Relaxed structures from a DFT study of Mg in place of Al at the 180° domain wall on (21-30) in wurtzite AlN

They can include metastable forms and reference structures, such as a clean host or a free molecule. Learned potentials proposed many of the starting structures, and made any amorphous part.

The defect with the wall at one place (Al107MgN108, charge -1), relaxed in r2SCAN+rVV10:
216
Lattice="9.9454 0 0 0 8.2116 0 -0.0002 2.931 27.5021" pbc="T T T"
N 2.644 0.241 0.375
N 7.617 0.241 0.374
Al 4.559 0.253 0.382
Al 9.531 0.253 0.381
N 0.157 1.985 0.714
Al 2.072 1.971 0.719
N 5.129 1.985 0.714
Al 7.044 1.971 0.718
N 2.64 5.527 1.395
Al 4.559 5.53 1.406
N 7.612 5.527 1.394
Al 9.532 5.53 1.405
N 0.17 7.279 1.708
Al 2.056 7.273 1.703
N 5.142 7.279 1.71
Al 7.029 7.273 1.703
N 2.653 2.59 2.387
Al 4.543 2.588 2.386
N 7.625 2.59 2.386
Al 9.516 2.589 2.385
N 0.167 4.342 2.722
Al 2.058 4.347 2.723
N 5.139 4.342 2.725
Al 7.031 4.347 2.723
N 2.648 7.866 3.397
Al 4.544 7.868 3.408
N 7.62 7.866 3.397
Al 9.517 7.869 3.407
N 0.162 1.414 3.735
Al 2.059 1.412 3.745
N 5.134 1.415 3.738
Al 7.032 1.412 3.745
N 2.648 4.931 4.413
Al 4.544 4.931 4.424
N 7.62 4.931 4.412
Al 9.517 4.932 4.419
N 0.161 6.691 4.747
Al 2.06 6.691 4.757
N 5.134 6.691 4.751
Al 7.033 6.691 4.757
N 2.648 1.999 5.43
Al 4.545 1.998 5.439
N 7.62 1.999 5.429
Al 9.519 1.999 5.435
N 0.162 3.758 5.756
Al 2.059 3.759 5.774
N 5.134 3.757 5.766
Al 7.031 3.758 5.774
N 2.648 7.277 6.442
N 7.62 7.277 6.442
Al 4.545 7.277 6.454
Al 9.519 7.277 6.451
N 0.162 0.824 6.776
Al 2.059 0.825 6.794
N 5.135 0.824 6.783
Al 7.033 0.825 6.793
N 2.651 4.344 7.455
Al 4.546 4.343 7.469
N 7.619 4.345 7.454
Al 9.517 4.345 7.456
N 0.163 6.1 7.788
Al 2.06 6.102 7.807
N 5.135 6.103 7.796
Al 7.032 6.103 7.807
N 2.649 1.412 8.476
Al 4.546 1.411 8.488
N 7.623 1.41 8.473
Al 9.524 1.411 8.484
N 0.162 3.176 8.782
Al 2.056 3.173 8.823
N 5.139 3.17 8.809
Al 7.036 3.171 8.823
N 2.652 6.689 9.488
Al 4.548 6.689 9.503
N 7.621 6.687 9.488
Al 9.52 6.681 9.496
N 0.162 8.43 9.809
Al 2.057 8.447 9.842
N 5.139 8.447 9.828
Al 7.037 8.448 9.84
Al 9.527 3.747 10.504
N 2.662 3.766 10.496
Al 4.549 3.759 10.513
N 7.62 3.757 10.501
N 0.162 5.517 10.843
N 5.143 5.518 10.847
Al 2.06 5.515 10.856
Al 7.041 5.514 10.859
N 2.662 9.024 11.524
Al 4.55 9.033 11.534
N 7.619 9.035 11.521
Al 9.528 9.046 11.515
N 0.207 2.547 11.736
Al 2.056 2.58 11.853
N 5.119 2.582 11.852
Al 7.024 2.587 11.874
N 2.66 6.106 12.535
Al 4.548 6.109 12.546
N 7.621 6.102 12.544
Al 9.529 6.115 12.558
N 0.158 7.883 12.876
Al 2.052 7.86 12.882
N 5.143 7.865 12.888
Al 7.041 7.861 12.883
N 2.647 3.171 13.561
Al 4.553 3.169 13.568
N 7.501 3.169 13.558
Mg 9.536 3.167 13.564
Al 2.053 4.939 13.909
N 5.122 4.941 13.903
Al 7.021 4.916 13.902
N 0.208 5.049 13.923
N 2.66 8.432 14.58
Al 4.539 8.449 14.589
N 7.625 8.441 14.583
Al 9.521 8.447 14.602
Al 2.059 1.975 14.896
N 5.101 1.981 14.912
Al 7.035 1.986 14.878
N 0.187 1.904 14.993
N 2.656 5.536 15.592
Al 4.56 5.549 15.575
N 7.607 5.523 15.584
Al 9.533 5.542 15.57
Al 2.055 7.26 15.909
N 5.136 7.277 15.927
Al 7.051 7.258 15.909
N 0.143 7.264 15.952
Al 0.27 2.581 16.687
N 2.196 2.595 16.692
Al 5.221 2.593 16.673
N 7.133 2.577 16.679
Al 2.752 4.322 17.011
N 4.668 4.332 17.017
Al 7.718 4.306 17.002
N 9.63 4.319 17.02
Al 0.254 7.881 17.703
N 2.176 7.876 17.7
Al 5.233 7.874 17.696
N 7.152 7.869 17.7
Al 2.764 9.62 17.999
N 4.65 9.62 18.022
Al 7.735 9.617 17.995
N 9.618 9.624 18.042
Al 0.273 4.932 18.672
N 2.165 4.939 18.694
Al 5.251 4.934 18.675
N 7.14 4.933 18.691
Al 2.759 6.695 19.012
N 4.652 6.687 19.031
Al 7.735 6.689 19.013
N 9.625 6.686 19.038
Al 0.274 10.215 19.71
N 2.172 10.213 19.711
Al 5.247 10.213 19.701
N 7.142 10.211 19.708
Al 2.758 3.76 20.033
N 4.657 3.761 20.043
Al 7.733 3.757 20.033
N 9.63 3.762 20.049
Al 0.274 7.276 20.717
N 2.171 7.277 20.723
Al 5.247 7.276 20.714
N 7.143 7.275 20.721
Al 7.731 9.036 21.049
Al 2.759 9.037 21.05
N 4.657 9.036 21.061
N 9.63 9.035 21.067
Al 0.273 4.346 21.729
N 2.171 4.346 21.736
Al 5.246 4.344 21.727
N 7.143 4.345 21.735
Al 2.759 6.105 22.066
N 4.657 6.103 22.074
Al 7.732 6.104 22.066
N 9.629 6.103 22.078
Al 5.245 9.623 22.747
Al 0.272 9.623 22.75
N 2.171 9.624 22.754
N 7.143 9.623 22.753
Al 2.76 3.172 23.079
N 4.657 3.172 23.088
Al 7.733 3.171 23.078
N 9.63 3.172 23.089
Al 0.273 6.69 23.761
N 2.171 6.688 23.766
Al 5.246 6.69 23.759
N 7.143 6.688 23.766
Al 2.761 8.446 24.096
N 4.657 8.448 24.106
Al 7.733 8.446 24.095
N 9.63 8.448 24.108
Al 0.274 3.756 24.78
N 2.166 3.761 24.777
Al 5.247 3.756 24.779
N 7.138 3.761 24.776
Al 2.762 5.514 25.118
N 4.652 5.512 25.116
Al 7.734 5.514 25.117
N 9.625 5.512 25.117
Al 0.276 9.042 25.801
N 2.163 9.035 25.794
Al 5.249 9.041 25.8
N 7.135 9.035 25.793
Al 2.745 10.784 26.097
N 4.665 10.787 26.107
Al 7.718 10.784 26.096
N 9.638 10.787 26.107
Al 0.26 6.132 26.785
N 2.175 6.118 26.789
Al 5.233 6.131 26.785
N 7.148 6.117 26.788
Al 2.746 7.849 27.122
Al 7.718 7.849 27.121
N 4.661 7.862 27.128
N 9.633 7.862 27.128

The defect with the wall at one place (Al107MgN108, charge -1), relaxed in r2SCAN+rVV10:
216
Lattice="9.9454 0 0 0 8.2116 0 -0.0002 2.931 27.5021" pbc="T T T"
N 2.643 0.241 0.375
N 7.616 0.241 0.375
Al 4.558 0.253 0.382
Al 9.53 0.253 0.382
N 0.156 1.985 0.713
Al 2.071 1.971 0.718
N 5.128 1.985 0.714
Al 7.043 1.971 0.718
N 2.639 5.527 1.395
Al 4.559 5.53 1.406
N 7.611 5.527 1.395
Al 9.531 5.53 1.405
N 0.169 7.279 1.708
Al 2.056 7.273 1.704
N 5.142 7.279 1.71
Al 7.028 7.273 1.704
N 2.653 2.59 2.386
Al 4.543 2.588 2.386
N 7.625 2.59 2.386
Al 9.516 2.589 2.385
N 0.167 4.342 2.722
Al 2.058 4.347 2.723
N 5.139 4.342 2.725
Al 7.03 4.347 2.723
N 2.648 7.866 3.397
Al 4.544 7.868 3.408
N 7.62 7.866 3.397
Al 9.517 7.869 3.407
N 0.162 1.415 3.735
Al 2.06 1.412 3.745
N 5.135 1.415 3.737
Al 7.032 1.412 3.745
N 2.649 4.931 4.413
Al 4.545 4.931 4.424
N 7.621 4.931 4.413
Al 9.518 4.932 4.42
N 0.162 6.691 4.748
Al 2.061 6.691 4.757
N 5.135 6.691 4.751
Al 7.034 6.691 4.757
N 2.65 1.999 5.429
Al 4.547 1.998 5.438
N 7.622 1.999 5.428
Al 9.52 1.999 5.435
N 0.164 3.758 5.757
Al 2.061 3.759 5.775
N 5.136 3.757 5.766
Al 7.033 3.758 5.774
N 2.65 7.278 6.443
N 7.622 7.277 6.442
Al 4.547 7.277 6.454
Al 9.521 7.278 6.452
N 0.164 0.824 6.776
Al 2.061 0.826 6.793
N 5.136 0.825 6.782
Al 7.035 0.825 6.793
N 2.653 4.345 7.456
Al 4.549 4.343 7.47
N 7.621 4.345 7.455
Al 9.519 4.345 7.457
N 0.165 6.1 7.788
Al 2.062 6.103 7.808
N 5.137 6.103 7.797
Al 7.035 6.103 7.808
N 2.651 1.412 8.476
Al 4.549 1.412 8.488
N 7.626 1.411 8.473
Al 9.526 1.412 8.484
N 0.164 3.176 8.784
Al 2.059 3.174 8.825
N 5.141 3.171 8.809
Al 7.039 3.172 8.825
N 2.655 6.689 9.488
Al 4.551 6.689 9.503
N 7.624 6.687 9.489
Al 9.523 6.681 9.497
N 0.166 8.43 9.808
Al 2.06 8.447 9.841
N 5.142 8.447 9.826
Al 7.04 8.449 9.84
Al 9.531 3.749 10.506
N 2.665 3.767 10.498
Al 4.552 3.76 10.514
N 7.624 3.758 10.504
N 0.166 5.519 10.845
N 5.146 5.519 10.849
Al 2.063 5.516 10.857
Al 7.045 5.515 10.861
N 2.666 9.024 11.522
Al 4.553 9.033 11.531
N 7.624 9.036 11.519
Al 9.531 9.046 11.512
N 0.212 2.546 11.737
Al 2.061 2.579 11.857
N 5.123 2.58 11.851
Al 7.029 2.587 11.878
N 2.664 6.109 12.537
N 7.625 6.106 12.547
Al 4.553 6.109 12.55
Al 9.534 6.115 12.563
N 0.164 7.888 12.876
Al 2.057 7.865 12.882
N 5.148 7.868 12.884
Al 7.047 7.867 12.884
N 2.648 3.165 13.564
Al 4.561 3.169 13.563
N 7.499 3.165 13.564
Mg 9.545 3.163 13.562
Al 2.058 4.938 13.902
N 5.12 4.943 13.909
Al 7.026 4.917 13.897
N 0.209 5.051 13.93
N 2.664 8.435 14.579
Al 4.547 8.441 14.584
N 7.629 8.448 14.582
Al 9.531 8.444 14.601
Al 2.056 1.983 14.935
N 5.124 1.981 14.932
Al 7.024 1.997 14.914
N 0.213 1.907 15.028
N 2.666 5.517 15.615
Al 4.544 5.523 15.607
N 7.627 5.512 15.601
Al 9.522 5.521 15.597
N 0.142 7.259 15.946
Al 2.057 7.261 15.902
N 5.133 7.267 15.919
Al 7.054 7.262 15.901
N 2.66 2.606 16.61
Al 4.562 2.611 16.592
N 7.609 2.589 16.606
Al 9.535 2.591 16.599
N 0.15 4.334 16.947
Al 2.065 4.328 16.922
N 5.138 4.342 16.939
Al 7.052 4.325 16.921
Al 0.253 7.885 17.694
N 2.17 7.871 17.694
Al 5.232 7.875 17.685
N 7.143 7.861 17.695
Al 2.745 9.599 18.025
N 4.662 9.605 18.037
Al 7.712 9.594 18.031
N 9.617 9.605 18.065
Al 0.252 4.941 18.71
N 2.172 4.941 18.714
Al 5.231 4.941 18.707
N 7.15 4.938 18.714
Al 2.757 6.686 19.006
N 4.645 6.69 19.027
Al 7.734 6.684 19.009
N 9.619 6.691 19.035
Al 0.27 10.213 19.704
N 2.163 10.216 19.71
Al 5.243 10.212 19.695
N 7.131 10.214 19.714
Al 2.756 3.761 20.027
N 4.647 3.755 20.044
Al 7.73 3.758 20.03
N 9.62 3.756 20.052
Al 0.271 7.281 20.716
N 2.168 7.28 20.718
Al 5.243 7.28 20.711
N 7.139 7.279 20.719
Al 2.755 9.037 21.052
N 4.652 9.038 21.061
Al 7.728 9.036 21.053
N 9.626 9.038 21.07
Al 0.271 4.344 21.732
N 2.167 4.344 21.735
Al 5.242 4.343 21.728
N 7.139 4.344 21.736
Al 2.755 6.104 22.062
N 4.654 6.103 22.07
Al 7.727 6.104 22.062
N 9.626 6.103 22.074
Al 5.241 9.623 22.747
Al 0.269 9.623 22.751
N 2.168 9.624 22.754
N 7.14 9.624 22.755
Al 2.757 3.173 23.078
N 4.654 3.172 23.088
Al 7.729 3.172 23.079
N 9.626 3.172 23.091
Al 0.27 6.69 23.759
N 2.168 6.688 23.764
Al 5.243 6.69 23.757
N 7.14 6.688 23.764
Al 2.758 8.445 24.095
N 4.654 8.447 24.105
Al 7.731 8.445 24.096
N 9.627 8.447 24.108
Al 0.272 3.756 24.781
N 2.163 3.761 24.777
Al 5.244 3.756 24.779
N 7.135 3.761 24.777
Al 2.759 5.514 25.116
N 4.65 5.513 25.115
Al 7.732 5.514 25.116
N 9.622 5.513 25.116
Al 0.274 9.041 25.801
N 2.161 9.035 25.793
Al 5.247 9.041 25.799
N 7.133 9.035 25.793
Al 2.744 10.784 26.097
N 4.663 10.787 26.107
Al 7.716 10.784 26.097
N 9.636 10.787 26.108
Al 0.259 6.132 26.785
N 2.174 6.118 26.788
Al 5.231 6.131 26.784
N 7.146 6.118 26.788
Al 2.745 7.85 27.122
Al 7.717 7.849 27.121
N 4.659 7.862 27.128
N 9.631 7.862 27.128
